Relaxed structures from a DFT study of O on an outer site of N in free-standing monolayer MoSi2N4

They can include metastable forms and reference structures, such as a clean host or a free molecule. Learned potentials proposed many of the starting structures, and made any amorphous part.

A slab (Mo36N143OSi72, charge +2, net moment 1 μB), relaxed in r2SCAN+rVV10:
252
Lattice="17.3378 0 0 -8.6689 15.015 0 0 0 23" pbc="T T F"
N 1.445 0.834 8.026
N 4.336 0.834 8.03
N 7.224 0.835 8.04
N 10.114 0.835 8.043
N 13.003 0.835 8.039
N 15.891 0.834 8.03
N -0.001 3.338 8.03
N 2.89 3.338 8.03
N 5.78 3.337 8.038
N 8.669 3.337 8.044
N 11.558 3.337 8.044
N 14.448 3.337 8.038
N -1.445 5.84 8.04
N 1.445 5.841 8.034
N 4.335 5.84 8.04
N 7.224 5.839 8.044
N 10.114 5.839 8.045
N 13.003 5.839 8.044
N -2.89 8.342 8.043
N 0 8.342 8.04
N 2.89 8.342 8.04
N 5.78 8.342 8.043
N 8.669 8.342 8.044
N 11.558 8.342 8.044
N -4.335 10.844 8.04
N -1.445 10.844 8.04
N 1.445 10.844 8.041
N 4.334 10.844 8.04
N 7.224 10.844 8.039
N 10.114 10.844 8.038
N -5.779 13.346 8.03
N -2.888 13.346 8.035
N 0 13.347 8.04
N 2.889 13.347 8.04
N 5.778 13.346 8.034
N 8.668 13.346 8.03
Si -0.001 1.669 8.504
Si 2.891 1.669 8.504
Si 5.78 1.669 8.516
Si 8.669 1.669 8.523
Si 11.558 1.669 8.523
Si 14.447 1.669 8.516
Si -1.446 4.172 8.516
Si 1.445 4.173 8.508
Si 4.335 4.172 8.516
Si 7.224 4.171 8.523
Si 10.114 4.171 8.525
Si 13.003 4.171 8.523
Si -2.89 6.674 8.523
Si 0 6.674 8.518
Si 2.89 6.674 8.518
Si 5.78 6.674 8.523
Si 8.669 6.673 8.525
Si 11.558 6.673 8.525
Si -4.335 9.176 8.523
Si -1.445 9.176 8.521
Si 1.445 9.176 8.52
Si 4.334 9.176 8.521
Si 7.224 9.176 8.523
Si 10.114 9.176 8.523
Si -5.779 11.678 8.516
Si -2.889 11.678 8.518
Si 0 11.679 8.52
Si 2.889 11.679 8.52
Si 5.779 11.678 8.518
Si 8.669 11.678 8.516
Si -7.224 14.18 8.504
Si -4.333 14.18 8.508
Si -1.444 14.181 8.518
Si 1.445 14.181 8.521
Si 4.334 14.181 8.518
Si 7.223 14.18 8.508
N -0.002 1.67 10.248
N 2.892 1.67 10.248
N -7.224 14.178 10.248
N 5.778 1.67 10.26
N 8.668 1.67 10.265
N 11.559 1.67 10.265
N 14.449 1.67 10.26
N -1.446 4.17 10.26
N 1.445 4.173 10.252
N 4.335 4.169 10.26
N 7.223 4.171 10.266
N 10.114 4.171 10.267
N 13.004 4.171 10.266
N -2.89 6.672 10.265
N -0.001 6.673 10.261
N 2.89 6.673 10.261
N 5.78 6.672 10.265
N 8.669 6.673 10.267
N 11.558 6.673 10.267
N -4.336 9.176 10.265
N -1.446 9.176 10.263
N 1.445 9.176 10.262
N 4.335 9.176 10.263
N 7.225 9.176 10.265
N 10.114 9.177 10.266
N -5.781 11.678 10.26
N -2.891 11.679 10.261
N -0.001 11.679 10.262
N 2.89 11.679 10.262
N 5.78 11.679 10.26
N 8.671 11.678 10.26
N -4.333 14.181 10.252
N -1.445 14.182 10.261
N 1.445 14.182 10.263
N 4.334 14.182 10.261
N 7.222 14.18 10.252
Mo 2.892 -0.001 11.484
Mo 5.779 0.001 11.499
Mo 8.668 0.001 11.503
Mo 11.559 0.001 11.503
Mo 14.448 0.001 11.499
Mo 17.335 -0.001 11.484
Mo -1.445 2.503 11.5
Mo 1.445 2.506 11.484
Mo 4.335 2.503 11.5
Mo 7.223 2.503 11.506
Mo 10.114 2.503 11.507
Mo 13.004 2.503 11.506
Mo -2.889 5.005 11.506
Mo 0 5.005 11.499
Mo 2.89 5.005 11.499
Mo 5.778 5.005 11.506
Mo 8.668 5.005 11.508
Mo 11.559 5.005 11.508
Mo -4.335 7.508 11.507
Mo -1.445 7.507 11.504
Mo 1.445 7.507 11.502
Mo 4.334 7.507 11.503
Mo 7.224 7.508 11.507
Mo 10.114 7.508 11.508
Mo -5.78 10.011 11.506
Mo -2.89 10.011 11.503
Mo -0.001 10.01 11.503
Mo 2.89 10.01 11.502
Mo 5.78 10.011 11.503
Mo 8.669 10.011 11.506
Mo -7.224 12.512 11.499
Mo -4.335 12.513 11.499
Mo -1.446 12.513 11.502
Mo 1.445 12.513 11.502
Mo 4.335 12.513 11.501
Mo 7.224 12.513 11.499
N 0.019 1.657 12.733
N 2.87 1.657 12.733
N 5.773 1.666 12.747
N 8.667 1.667 12.747
N 11.56 1.667 12.747
N 14.453 1.666 12.747
N -1.44 4.168 12.747
N 1.445 4.166 12.737
N 4.329 4.168 12.747
N 7.221 4.169 12.749
N 10.114 4.17 12.749
N 13.006 4.17 12.749
N -2.888 6.673 12.747
N 0.001 6.671 12.743
N 2.889 6.671 12.743
N 5.777 6.673 12.747
N 8.668 6.674 12.748
N 11.559 6.674 12.749
N -4.334 9.178 12.747
N -1.445 9.176 12.744
N 1.445 9.176 12.742
N 4.334 9.176 12.744
N 7.224 9.178 12.747
N 10.114 9.179 12.748
N -5.78 11.685 12.747
N -2.892 11.681 12.743
N -0.001 11.679 12.742
N 2.89 11.679 12.742
N 5.781 11.681 12.743
N 8.669 11.685 12.746
N -7.224 14.204 12.733
N -4.339 14.184 12.737
N -1.448 14.182 12.743
N 1.445 14.181 12.744
N 4.337 14.182 12.743
N 7.228 14.184 12.737
Si -0.057 1.701 14.429
Si 2.945 1.701 14.429
Si -7.224 14.116 14.429
Si 5.787 1.671 14.484
Si 8.67 1.669 14.487
Si 11.557 1.669 14.487
Si 14.439 1.671 14.485
Si -1.452 4.177 14.484
Si 1.445 4.179 14.468
Si 4.34 4.177 14.484
Si 7.226 4.172 14.488
Si 10.114 4.171 14.489
Si 13.001 4.172 14.488
Si -2.89 6.675 14.487
Si 0 6.676 14.482
Si 2.89 6.676 14.481
Si 5.78 6.674 14.487
Si 8.669 6.673 14.489
Si 11.558 6.674 14.489
Si -4.334 9.175 14.487
Si -1.445 9.177 14.484
Si 1.445 9.177 14.482
Si 4.334 9.177 14.483
Si 7.223 9.175 14.486
Si 10.114 9.174 14.488
Si -5.777 11.67 14.484
Si -2.888 11.678 14.481
Si 0 11.679 14.482
Si 2.889 11.679 14.482
Si 5.777 11.678 14.481
Si 8.667 11.67 14.484
Si -4.327 14.177 14.468
Si -1.443 14.18 14.482
Si 1.444 14.181 14.484
Si 4.332 14.18 14.482
Si 7.216 14.178 14.469
O 1.445 0.835 14.9
N 4.318 0.833 14.97
N 7.22 0.833 14.971
N 10.113 0.833 14.969
N 13.006 0.833 14.972
N 15.908 0.833 14.971
N 0.01 3.324 14.97
N 2.88 3.324 14.97
N 5.775 3.335 14.974
N 8.667 3.336 14.972
N 11.56 3.336 14.972
N 14.451 3.335 14.974
N -1.442 5.837 14.971
N 1.445 5.835 14.966
N 4.331 5.837 14.971
N 7.222 5.839 14.971
N 10.114 5.839 14.972
N 13.005 5.839 14.972
N -2.889 8.343 14.969
N 0 8.341 14.966
N 2.889 8.341 14.966
N 5.778 8.342 14.969
N 8.668 8.343 14.971
N 11.559 8.344 14.971
N -4.335 10.849 14.971
N -1.446 10.846 14.966
N 1.444 10.845 14.965
N 4.334 10.846 14.966
N 7.224 10.848 14.971
N 10.114 10.849 14.973
N -2.894 13.35 14.966
N -0.001 13.347 14.966
N 2.89 13.347 14.966
N 5.783 13.35 14.966
N -5.785 13.362 14.97
N 8.675 13.363 14.97

A slab (Mo36N143OSi72, charge +1), relaxed in r2SCAN+rVV10:
252
Lattice="17.3378 0 0 -8.6689 15.015 0 0 0 23" pbc="T T F"
N 1.445 0.835 8.021
N 4.336 0.835 8.024
N 7.225 0.835 8.032
N 10.114 0.835 8.034
N 13.002 0.835 8.032
N 15.891 0.835 8.024
N -0.001 3.339 8.024
N 2.891 3.339 8.024
N 5.78 3.338 8.031
N 8.669 3.338 8.035
N 11.558 3.338 8.035
N 14.447 3.338 8.031
N -1.446 5.84 8.032
N 1.445 5.842 8.028
N 4.335 5.84 8.032
N 7.225 5.84 8.035
N 10.114 5.839 8.035
N 13.003 5.84 8.035
N -2.89 8.342 8.033
N 0 8.343 8.031
N 2.89 8.343 8.031
N 5.78 8.342 8.033
N 8.669 8.341 8.034
N 11.558 8.341 8.034
N -4.334 10.843 8.031
N -1.445 10.844 8.031
N 1.445 10.844 8.031
N 4.334 10.844 8.031
N 7.224 10.843 8.031
N 10.114 10.843 8.031
N -5.778 13.345 8.024
N -2.888 13.346 8.027
N 0.001 13.347 8.031
N 2.889 13.347 8.031
N 5.777 13.346 8.027
N 8.668 13.345 8.024
Si -0.002 1.67 8.506
Si 2.891 1.67 8.506
Si 5.781 1.669 8.517
Si 8.669 1.669 8.522
Si 11.558 1.669 8.522
Si 14.446 1.669 8.517
Si -1.446 4.172 8.517
Si 1.445 4.174 8.51
Si 4.336 4.172 8.517
Si 7.225 4.172 8.523
Si 10.114 4.172 8.524
Si 13.002 4.172 8.523
Si -2.891 6.674 8.522
Si -0.001 6.675 8.518
Si 2.89 6.675 8.518
Si 5.78 6.674 8.522
Si 8.669 6.673 8.524
Si 11.558 6.673 8.524
Si -4.335 9.175 8.522
Si -1.445 9.176 8.521
Si 1.445 9.177 8.52
Si 4.334 9.176 8.521
Si 7.224 9.175 8.522
Si 10.114 9.175 8.522
Si -5.779 11.677 8.516
Si -2.889 11.678 8.518
Si 0 11.678 8.52
Si 2.889 11.678 8.52
Si 5.778 11.678 8.518
Si 8.668 11.677 8.516
Si -7.224 14.18 8.506
Si -4.333 14.18 8.51
Si -1.443 14.181 8.518
Si 1.445 14.181 8.521
Si 4.333 14.181 8.518
Si 7.222 14.18 8.509
N -0.003 1.67 10.246
N 2.892 1.67 10.246
N 1.445 4.173 10.249
N -7.224 14.178 10.245
N -4.332 14.18 10.249
N 7.222 14.18 10.249
N 5.779 1.671 10.256
N 8.669 1.67 10.261
N 11.559 1.67 10.261
N 14.448 1.671 10.256
N -1.447 4.17 10.257
N 4.336 4.17 10.257
N 7.224 4.171 10.261
N 10.114 4.172 10.262
N 13.003 4.171 10.261
N -2.891 6.673 10.261
N -0.001 6.674 10.257
N 2.89 6.674 10.257
N 5.78 6.673 10.261
N 8.669 6.673 10.262
N 11.558 6.673 10.262
N -4.336 9.176 10.26
N -1.446 9.176 10.258
N 1.445 9.176 10.258
N 4.335 9.176 10.258
N 7.225 9.176 10.26
N 10.114 9.176 10.261
N -5.781 11.678 10.256
N -2.89 11.678 10.256
N 0 11.679 10.257
N 2.89 11.679 10.257
N 5.779 11.678 10.256
N 8.67 11.678 10.256
N -1.445 14.182 10.257
N 1.445 14.182 10.258
N 4.334 14.182 10.256
Mo 2.892 -0.001 11.483
Mo 5.78 0 11.498
Mo 8.669 0.001 11.502
Mo 11.558 0.001 11.502
Mo 14.447 0 11.498
Mo 17.335 -0.001 11.483
Mo -1.446 2.504 11.499
Mo 1.445 2.506 11.483
Mo 4.335 2.504 11.499
Mo 7.224 2.503 11.505
Mo 10.114 2.503 11.506
Mo 13.003 2.503 11.505
Mo -2.89 5.005 11.505
Mo -0.001 5.006 11.498
Mo 2.89 5.006 11.498
Mo 5.779 5.005 11.505
Mo 8.669 5.005 11.506
Mo 11.558 5.005 11.506
Mo -4.335 7.508 11.505
Mo -1.445 7.508 11.502
Mo 1.445 7.508 11.501
Mo 4.335 7.508 11.502
Mo 7.224 7.508 11.505
Mo 10.114 7.508 11.506
Mo -5.779 10.01 11.504
Mo -2.89 10.01 11.502
Mo 0 10.01 11.502
Mo 2.89 10.01 11.501
Mo 5.779 10.01 11.502
Mo 8.669 10.011 11.504
Mo -7.224 12.512 11.498
Mo -4.334 12.512 11.498
Mo -1.445 12.513 11.501
Mo 1.445 12.513 11.501
Mo 4.334 12.513 11.5
Mo 7.224 12.512 11.497
N 0.019 1.657 12.733
N 2.871 1.658 12.733
N 5.774 1.666 12.748
N 8.667 1.668 12.749
N 11.56 1.668 12.749
N 14.453 1.666 12.748
N -1.44 4.168 12.748
N 1.445 4.167 12.738
N 4.33 4.168 12.748
N -2.888 6.673 12.749
N 0 6.672 12.745
N 2.889 6.672 12.745
N 5.778 6.673 12.749
N -4.334 9.178 12.749
N -1.445 9.176 12.747
N 1.445 9.176 12.745
N 4.334 9.176 12.746
N 7.224 9.178 12.749
N -5.779 11.684 12.747
N -2.891 11.68 12.745
N -0.001 11.679 12.745
N 2.89 11.679 12.745
N 5.781 11.68 12.745
N 8.669 11.684 12.748
N -7.224 14.203 12.733
N -4.338 14.183 12.737
N -1.447 14.182 12.745
N 1.445 14.181 12.746
N 4.336 14.182 12.745
N 7.228 14.183 12.737
N 7.222 4.17 12.75
N 10.114 4.171 12.751
N 13.005 4.17 12.75
N 8.668 6.674 12.751
N 11.559 6.674 12.751
N 10.114 9.178 12.75
Si -0.058 1.702 14.426
Si 2.947 1.701 14.426
Si -7.224 14.115 14.426
Si 5.789 1.672 14.481
Si 8.671 1.669 14.485
Si 11.556 1.669 14.485
Si 14.438 1.672 14.481
Si -1.452 4.178 14.481
Si 1.444 4.181 14.466
Si 4.342 4.178 14.481
Si 7.227 4.173 14.486
Si 10.114 4.172 14.487
Si 13 4.173 14.486
Si -2.891 6.675 14.485
Si -0.001 6.677 14.479
Si 2.89 6.677 14.48
Si 5.78 6.675 14.485
Si 8.669 6.674 14.487
Si 11.558 6.673 14.487
Si -4.334 9.174 14.484
Si -1.445 9.176 14.482
Si 1.445 9.177 14.481
Si 4.334 9.176 14.482
Si 7.223 9.175 14.484
Si 10.114 9.173 14.485
Si -5.777 11.669 14.48
Si -2.887 11.677 14.479
Si 0.001 11.678 14.481
Si 2.889 11.678 14.481
Si 5.777 11.677 14.479
Si 8.667 11.669 14.48
Si -4.327 14.177 14.465
Si -1.442 14.18 14.479
Si 1.445 14.181 14.482
Si 4.331 14.18 14.479
Si 7.216 14.176 14.465
O 1.445 0.834 14.902
N 4.319 0.832 14.973
N 7.221 0.833 14.977
N 10.114 0.834 14.976
N 13.006 0.833 14.977
N 15.908 0.832 14.973
N 0.009 3.325 14.974
N 2.88 3.325 14.974
N 5.777 3.335 14.978
N 8.668 3.336 14.978
N 11.559 3.336 14.978
N 14.451 3.335 14.978
N -1.442 5.838 14.977
N 1.445 5.836 14.971
N 4.332 5.838 14.977
N 7.223 5.84 14.978
N 10.114 5.84 14.979
N 13.004 5.839 14.978
N -2.889 8.343 14.976
N 0 8.341 14.973
N 2.889 8.341 14.973
N 5.778 8.343 14.976
N 8.668 8.343 14.978
N 11.559 8.343 14.978
N -4.335 10.848 14.976
N -1.445 10.845 14.973
N 1.445 10.845 14.973
N 4.335 10.845 14.973
N 7.224 10.848 14.976
N 10.113 10.848 14.978
N -2.893 13.349 14.971
N -0.001 13.347 14.973
N 2.89 13.347 14.973
N 5.783 13.349 14.971
N -5.786 13.361 14.973
N 8.675 13.361 14.973

A slab (Mo36N143OSi72, net moment 1 μB), relaxed in r2SCAN+rVV10:
252
Lattice="17.3378 0 0 -8.6689 15.015 0 0 0 23" pbc="T T F"
N 1.445 0.834 8.019
N 4.336 0.834 8.022
N 7.225 0.835 8.029
N 10.114 0.835 8.03
N 13.002 0.835 8.028
N 15.891 0.834 8.022
N -0.001 3.339 8.022
N 2.891 3.339 8.021
N 5.78 3.337 8.028
N 8.669 3.337 8.031
N 11.558 3.338 8.031
N 14.447 3.337 8.028
N -1.446 5.84 8.029
N 1.445 5.842 8.024
N 4.335 5.84 8.029
N 7.225 5.839 8.031
N 10.114 5.839 8.032
N 13.003 5.84 8.031
N -2.89 8.341 8.03
N 0 8.343 8.028
N 2.89 8.343 8.027
N 5.78 8.341 8.03
N 8.669 8.341 8.032
N 11.558 8.341 8.032
N -4.334 10.843 8.029
N -1.444 10.844 8.028
N 1.445 10.844 8.027
N 4.334 10.844 8.027
N 7.224 10.843 8.029
N 10.114 10.843 8.028
N -5.778 13.345 8.022
N -2.888 13.346 8.024
N 0.001 13.347 8.028
N 2.889 13.347 8.027
N 5.777 13.346 8.024
N 8.668 13.345 8.022
Si -0.001 1.669 8.512
Si 2.891 1.669 8.512
Si 5.781 1.669 8.522
Si 8.67 1.669 8.527
Si 11.558 1.669 8.527
Si 14.446 1.669 8.522
Si -1.446 4.172 8.522
Si 1.445 4.173 8.515
Si 4.336 4.172 8.522
Si 7.225 4.172 8.528
Si 10.114 4.171 8.529
Si 13.002 4.172 8.527
Si -2.891 6.674 8.527
Si 0 6.675 8.523
Si 2.89 6.675 8.523
Si 5.78 6.674 8.527
Si 8.669 6.673 8.529
Si 11.558 6.673 8.529
Si -4.335 9.175 8.527
Si -1.445 9.176 8.525
Si 1.445 9.177 8.524
Si 4.334 9.176 8.525
Si 7.224 9.175 8.527
Si 10.114 9.175 8.528
Si -5.779 11.677 8.522
Si -2.889 11.677 8.523
Si 0 11.678 8.524
Si 2.889 11.678 8.524
Si 5.778 11.677 8.523
Si 8.669 11.677 8.522
Si -7.224 14.179 8.512
Si -4.332 14.18 8.515
Si -1.443 14.181 8.523
Si 1.445 14.181 8.525
Si 4.333 14.181 8.523
Si 7.222 14.18 8.515
N -0.002 1.671 10.247
N 2.891 1.671 10.247
N 1.445 4.173 10.25
N -7.224 14.176 10.247
N 7.22 14.18 10.25
N 5.78 1.669 10.257
N 8.67 1.67 10.261
N 11.557 1.671 10.261
N 14.447 1.669 10.257
N -1.448 4.172 10.258
N 4.338 4.171 10.258
N 7.223 4.172 10.262
N 10.114 4.17 10.263
N 13.004 4.172 10.262
N -2.891 6.672 10.261
N 0.001 6.675 10.257
N 2.889 6.675 10.257
N 5.78 6.671 10.261
N 8.671 6.674 10.263
N 11.557 6.674 10.263
N -4.334 9.176 10.261
N -1.447 9.177 10.259
N 1.445 9.175 10.258
N 4.336 9.176 10.259
N 7.224 9.176 10.261
N 10.114 9.175 10.262
N -5.782 11.678 10.257
N -2.89 11.676 10.257
N 0.001 11.679 10.258
N 2.888 11.679 10.258
N 5.779 11.676 10.257
N 8.672 11.678 10.257
N -4.33 14.18 10.25
N -1.445 14.182 10.257
N 1.445 14.18 10.259
N 4.335 14.182 10.257
Mo 2.893 -0.001 11.482
Mo 5.781 0 11.497
Mo 8.669 0 11.502
Mo 11.558 0 11.502
Mo 14.446 0 11.497
Mo 17.334 -0.001 11.481
Mo -1.447 2.503 11.497
Mo 1.445 2.507 11.482
Mo 4.336 2.503 11.498
Mo 7.224 2.503 11.504
Mo 10.114 2.503 11.505
Mo 13.003 2.503 11.504
Mo -2.89 5.006 11.504
Mo 0 5.007 11.497
Mo 2.89 5.006 11.497
Mo 5.779 5.005 11.504
Mo 8.669 5.005 11.506
Mo 11.558 5.005 11.506
Mo -4.335 7.508 11.505
Mo -1.445 7.508 11.502
Mo 1.445 7.508 11.5
Mo 4.335 7.508 11.502
Mo 7.224 7.508 11.505
Mo 10.114 7.508 11.506
Mo -5.779 10.01 11.504
Mo -2.889 10.01 11.502
Mo 0 10.01 11.501
Mo 2.89 10.01 11.501
Mo 5.779 10.01 11.502
Mo 8.669 10.01 11.504
Mo -7.224 12.511 11.498
Mo -4.334 12.511 11.497
Mo -1.444 12.513 11.5
Mo 1.445 12.513 11.501
Mo 4.334 12.513 11.5
Mo 7.224 12.511 11.497
N 0.021 1.658 12.729
N 2.869 1.659 12.73
N 5.775 1.664 12.746
N 8.669 1.668 12.747
N 11.558 1.668 12.747
N 14.452 1.664 12.745
N -1.442 4.169 12.745
N 1.445 4.165 12.735
N 4.331 4.169 12.745
N 7.221 4.171 12.748
N 10.114 4.169 12.749
N 13.006 4.171 12.748
N -2.888 6.672 12.747
N 0.002 6.673 12.743
N 2.888 6.673 12.743
N 5.778 6.672 12.747
N 8.67 6.674 12.749
N 11.558 6.675 12.749
N -4.333 9.178 12.747
N -1.446 9.177 12.744
N 1.445 9.175 12.743
N 4.335 9.177 12.744
N 7.222 9.178 12.747
N 10.114 9.177 12.748
N -5.78 11.685 12.746
N -2.891 11.678 12.743
N 0.001 11.679 12.743
N 2.889 11.68 12.743
N 5.78 11.678 12.742
N 8.67 11.684 12.745
N -7.224 14.201 12.729
N -4.336 14.184 12.735
N -1.448 14.182 12.743
N 1.445 14.179 12.744
N 4.337 14.182 12.743
N 7.226 14.184 12.735
Si -0.058 1.702 14.418
Si 2.947 1.702 14.418
Si -7.224 14.115 14.418
Si 5.789 1.672 14.474
Si 8.67 1.669 14.478
Si 11.557 1.669 14.478
Si 14.438 1.672 14.474
Si -1.453 4.178 14.474
Si 1.445 4.18 14.459
Si 4.342 4.178 14.474
Si 7.227 4.172 14.479
Si 10.114 4.171 14.481
Si 13 4.173 14.479
Si -2.891 6.675 14.479
Si 0 6.677 14.473
Si 2.89 6.676 14.473
Si 5.78 6.675 14.479
Si 8.669 6.673 14.481
Si 11.558 6.673 14.481
Si -4.334 9.175 14.479
Si -1.445 9.177 14.476
Si 1.445 9.177 14.475
Si 4.334 9.176 14.476
Si 7.223 9.174 14.478
Si 10.114 9.173 14.479
Si -5.777 11.669 14.475
Si -2.887 11.677 14.473
Si 0.001 11.678 14.475
Si 2.889 11.678 14.475
Si 5.777 11.677 14.473
Si 8.667 11.669 14.474
Si -4.327 14.177 14.458
Si -1.442 14.18 14.473
Si 1.445 14.181 14.476
Si 4.331 14.18 14.473
Si 7.216 14.177 14.458
O 1.445 0.835 14.901
N 4.318 0.833 14.974
N 7.221 0.833 14.979
N 10.114 0.833 14.978
N 13.006 0.833 14.979
N 15.908 0.833 14.974
N 0.009 3.324 14.974
N 2.88 3.324 14.974
N 5.776 3.335 14.98
N 8.668 3.336 14.98
N 11.559 3.336 14.98
N 14.451 3.335 14.98
N -1.442 5.838 14.979
N 1.445 5.835 14.973
N 4.331 5.837 14.979
N 7.223 5.839 14.98
N 10.114 5.839 14.981
N 13.004 5.839 14.98
N -2.889 8.342 14.978
N 0 8.341 14.976
N 2.889 8.341 14.975
N 5.778 8.342 14.978
N 8.668 8.343 14.98
N 11.559 8.343 14.98
N -4.335 10.848 14.979
N -1.445 10.846 14.975
N 1.445 10.845 14.975
N 4.334 10.846 14.975
N 7.224 10.848 14.978
N 10.114 10.848 14.98
N -2.894 13.349 14.973
N -0.001 13.347 14.975
N 2.89 13.347 14.975
N 5.783 13.35 14.973
N -5.785 13.361 14.973
N 8.675 13.362 14.974
